Relaxed surfaces of Ag2CdSnSSe3 (P1)

Miller indices refer to the conventional cell with roughly a = 6.1 Å, b = 6.1 Å, c = 7.2 Å, alpha = 64.9°, beta = 64.9°, gamma = 90.0°. A slab's termination, or an adsorbate's site, needn't be the most stable one. Unless it was free, the lattice is the bulk crystal's, which may come from another functional.

A (101) slab (6 Ag, 3 Cd, 3 S, 9 Se and 3 Sn atoms), relaxed in r2SCAN with the first 10 atoms held:
24
Lattice="6.0371 0 0 -2.9656 6.6227 0 0 0 29.9106" pbc="T T F"
Se 1.48 5.832 11.864
Ag 3.196 3.901 12.623
Se 1.503 1.89 13.284
Ag -0.145 6.319 13.91
S -1.443 4.328 14.705
Sn -0.006 2.436 15.266
Se 4.518 0.465 15.856
Cd 3.046 5.041 16.619
Se 1.442 3.033 17.288
Ag 3.158 1.102 18.046
Se 1.072 4.64 7.549
Ag 3.013 6.011 8.228
Ag 2.615 3.025 8.829
S 1.669 0.638 9.279
Sn 0.067 5.269 9.814
Se -1.443 3.282 10.445
Cd 0.04 1.199 11.242
Se -1.469 5.698 18.658
Ag 0.146 3.783 19.586
S 4.769 1.681 19.884
Sn 3.126 6.372 20.697
Cd 2.795 2.218 21.318
Se 1.623 4.522 21.563
Se 1.505 0.415 22.597

A (101) slab (12 Ag, 6 Cd, 6 S, 18 Se and 6 Sn atoms), relaxed in r2SCAN with the first 22 atoms held:
48
Lattice="7.2564 0 0 -2.3218 11.0198 0 0 0 30.6693" pbc="T T F"
Se -0.071 1.776 11.864
Se 2.396 7.285 11.864
Ag 4.722 0.998 12.623
Ag -0.067 6.508 12.623
Se 3.578 3.366 13.284
Se -1.211 8.875 13.284
Ag 1.038 3.06 13.91
Ag 3.505 8.57 13.91
S -0.249 5.058 14.705
S 2.218 10.568 14.705
Sn 4.693 4.52 15.266
Sn -0.096 10.03 15.266
Se 1.045 1.197 15.856
Se 3.512 6.707 15.856
Cd 5.823 0.669 16.619
Cd 1.034 6.179 16.619
Se 4.646 2.954 17.288
Se -0.143 8.464 17.288
Ag 2.182 2.177 18.046
Ag 4.65 7.687 18.046
Se 1.039 4.544 18.707
Se 3.506 10.054 18.707
Se 1.469 7.868 7.628
Se 6.124 2.6 7.673
Ag 6.638 0.279 8.31
Ag -0.679 7.431 8.868
Ag 3.952 2.025 8.98
S 2.282 3.872 9.193
S 4.779 9.2 9.325
Sn 2.373 8.729 9.729
Sn 0.011 3.36 9.804
Se 6.008 5.492 10.519
Se 1.267 10.958 10.497
Cd 3.461 4.988 11.093
Cd -1.251 10.52 11.137
Ag 5.823 3.917 19.433
Ag 1.104 9.261 19.529
S 2.167 0.499 19.94
S 4.42 6.032 19.972
Sn 7.063 0.329 20.557
Sn 2.143 5.49 20.756
Cd 3.417 2.162 21.295
Cd 5.426 7.783 21.301
Se 5.988 2.378 21.564
Se 0.792 7.534 21.588
Ag 2.635 9.082 22.118
Se 2.282 3.977 22.717
Se 4.907 9.876 22.699

A (011) slab (6 Ag, 3 Cd, 3 S, 9 Se and 3 Sn atoms), relaxed in r2SCAN with the first 10 atoms held:
24
Lattice="6.103 0 0 3.0191 6.5985 0 0 0 30.0599" pbc="T T F"
Ag 6.037 5.452 12.092
Se 1.356 0.865 12.584
Cd 2.963 2.855 13.262
S 7.683 4.899 13.951
Sn 6.021 0.224 14.596
Se 4.5 2.146 15.303
Ag 6.055 4.229 15.735
Se 4.45 6.182 16.555
Ag 2.98 1.584 17.476
Se 7.421 3.595 17.968
Se 4.447 4.796 7.26
S 1.637 2.295 8.426
Cd 2.67 0.027 8.537
Sn 3.029 4.113 9.178
Se 7.708 6.084 10.087
Ag 6.199 1.653 10.221
Se 4.496 3.45 11.215
Cd 2.949 5.573 18.608
S 4.634 1.033 19.339
Sn 6 2.959 19.989
Se 4.641 5.056 20.657
Ag 2.713 0.97 20.82
Ag 2.816 3.746 21.689
Se 7.046 2.213 22.201

A (010) slab (6 Ag, 3 Cd, 3 S, 9 Se and 3 Sn atoms), relaxed in r2SCAN with the first 10 atoms held:
24
Lattice="6.103 0 0 3.0568 6.6295 0 0 0 29.6656" pbc="T T F"
Se 4.548 5.785 11.748
Ag 3.028 3.692 12.559
S 4.674 1.859 13.195
Ag 3.046 0.02 13.691
Se 7.469 4.466 14.48
Sn 6.032 2.458 15.134
Se 1.442 0.493 15.756
Cd 2.973 5.077 16.492
Se 4.511 3.005 17.107
Ag 2.991 0.913 17.918
S 4.999 4.629 7.626
Ag 3.158 6.057 8.101
Ag 3.35 3.226 8.78
Se 4.342 0.717 9.097
Sn 6.027 5.246 9.738
Se 7.519 3.269 10.42
Cd 6.003 1.182 11.168
S 7.676 5.693 18.5
Ag 5.887 4.045 19.186
Se 1.184 1.742 19.646
Sn 9.003 6.321 20.498
Cd 3.259 2.189 21.146
Se 4.453 4.489 21.297
Se 4.441 0.279 22.379

A (100) slab (6 Ag, 3 Cd, 3 S, 9 Se and 3 Sn atoms), relaxed in r2SCAN with the first 10 atoms held:
24
Lattice="6.0371 0 0 -3.0037 6.6354 0 0 0 29.7871" pbc="T T F"
Ag 0.125 2.907 11.762
S 1.523 4.854 12.613
Cd 2.979 0.194 13.133
Se 4.469 2.287 13.786
Sn 2.96 4.222 14.482
Se -1.63 6.218 15.159
Ag -0.251 1.535 15.94
Se 1.446 3.568 16.433
Ag 0.087 5.726 17.174
S 4.489 1.038 18.025
S 1.512 2.125 7.296
Se 1.457 6.255 8.201
Cd 0.306 3.937 8.424
Sn 2.922 1.44 9.051
Se 4.291 3.457 9.951
Ag 2.641 5.524 10.378
Se 1.466 0.733 11.078
Cd 2.926 2.992 18.496
Se -1.656 5.141 19.173
Sn -0.138 0.453 19.922
Se 1.226 2.558 20.547
Ag 0.187 5.051 20.907
Ag 3.019 1.241 21.63
Se 1.926 6.407 22.198
